Relaxed structures: F-43m ZnSe(110) on P-43m Cu3NbS4(110)

2 cells of ZnSe(110) on 1 of Cu3NbS4(110), with [001] along [001]; the film is strained by −3.5% and −3.5% in the plane and +2.8% along its normal. The learned potential PET-MAD placed the film on the substrate, for up to three pairs of terminations. DFT then relaxed up to 6 Å on each side of the interface, with the rest of the substrate held and the rest of the film rigid, and the same atoms of each slab alone.

The interface (15 Cu, 5 Nb, 20 S, 20 Se and 20 Zn atoms), relaxed in r2SCAN+rVV10:
80
Lattice="5.4478 0 0 0 7.7043 0 0 0 53.76" pbc="T T F"
S 4.175 4.192 6.972
Cu 2.966 5.982 7.412
Nb 2.737 3.847 8.794
S 1.358 2.036 8.862
Cu 0.012 3.936 8.897
S 1.399 5.806 8.969
S 4.035 3.815 10.715
S 4.059 0.001 10.832
Cu 2.665 1.929 10.765
Cu 2.767 5.737 10.821
Cu 0 0 12.714
Nb 2.724 0 12.714
S 1.389 1.887 12.714
S 1.389 5.817 12.714
S 4.059 0 14.602
Cu 2.724 1.926 14.64
Cu 2.724 5.778 14.64
S 4.059 3.852 14.679
S 1.389 1.965 16.567
Cu 0 3.852 16.567
Nb 2.724 3.852 16.567
S 1.389 5.74 16.567
S 4.059 0 18.531
Cu 2.724 1.926 18.493
S 4.059 3.852 18.454
Cu 2.724 5.778 18.493
Cu 0 0 20.419
Nb 2.724 0 20.419
S 1.389 1.887 20.419
S 1.389 5.817 20.419
S 4.06 0.004 22.304
Cu 2.699 1.946 22.34
Cu 2.761 5.745 22.327
S 4.064 3.84 22.388
S 1.384 2.027 24.224
Cu 0.042 3.918 24.207
S 1.424 5.754 24.212
Nb 2.765 3.839 24.312
S 4.156 4.163 26.164
Cu 2.495 5.684 26.202
Se 1.474 2.266 27.933
Se 1.288 6.136 28.12
Zn 5.419 4.088 28.204
Zn 0.181 0.469 28.607
Zn 2.503 2.311 30.107
Se 4.034 4.167 30.187
Zn 2.587 6.069 30.165
Se 3.955 0.356 30.258
Se 1.296 2.265 32.235
Se 1.294 6.111 32.238
Zn 5.311 0.339 32.275
Zn 5.303 4.183 32.258
Se 4.001 0.336 34.304
Zn 2.576 2.262 34.304
Se 4.001 4.188 34.304
Zn 2.576 6.114 34.304
Zn 5.3 0.336 36.355
Se 1.277 2.262 36.355
Zn 5.3 4.188 36.355
Se 1.277 6.114 36.355
Se 4.001 0.336 38.406
Zn 2.576 2.262 38.406
Se 4.001 4.188 38.406
Zn 2.576 6.114 38.406
Zn 5.3 0.336 40.457
Se 1.277 2.262 40.457
Zn 5.3 4.188 40.457
Se 1.277 6.114 40.457
Se 4.026 0.34 42.532
Zn 2.594 2.267 42.472
Se 4.026 4.192 42.532
Zn 2.594 6.119 42.472
Se 1.27 2.27 44.509
Se 1.27 6.122 44.509
Zn 5.274 0.344 44.66
Zn 5.274 4.196 44.66
Zn 2.991 2.27 46.133
Zn 2.991 6.122 46.133
Se 4.149 0.343 46.805
Se 4.149 4.195 46.805

The strained slab of F-43m ZnSe(110) alone (20 Se and 20 Zn atoms), relaxed in r2SCAN+rVV10:
40
Lattice="5.4478 0 0 0 7.7043 0 0 0 32" pbc="T T F"
Se 1.43 2.264 6.575
Se 1.43 6.116 6.575
Zn 0.272 0.338 7.248
Zn 0.272 4.19 7.248
Zn 2.555 2.263 8.722
Zn 2.555 6.115 8.722
Se 3.999 0.337 8.873
Se 3.998 4.189 8.873
Se 1.306 2.26 10.849
Se 1.306 6.112 10.85
Zn 5.322 0.334 10.909
Zn 5.322 4.186 10.909
Se 4.004 0.329 12.925
Zn 2.579 2.255 12.924
Se 4.004 4.181 12.925
Zn 2.579 6.107 12.924
Zn 5.303 0.329 14.975
Se 1.28 2.255 14.976
Zn 5.303 4.181 14.975
Se 1.28 6.107 14.976
Se 4.004 0.329 17.027
Zn 2.579 2.255 17.026
Se 4.004 4.181 17.027
Zn 2.579 6.107 17.026
Zn 5.303 0.329 19.078
Se 1.28 2.255 19.078
Zn 5.303 4.181 19.078
Se 1.28 6.107 19.078
Zn 2.597 2.26 21.092
Zn 2.597 6.112 21.092
Se 4.029 0.334 21.153
Se 4.029 4.186 21.153
Se 1.273 2.263 23.129
Se 1.273 6.115 23.129
Zn 5.277 0.337 23.28
Zn 5.277 4.189 23.28
Zn 2.994 2.263 24.753
Zn 2.994 6.115 24.753
Se 4.152 0.337 25.425
Se 4.152 4.189 25.425
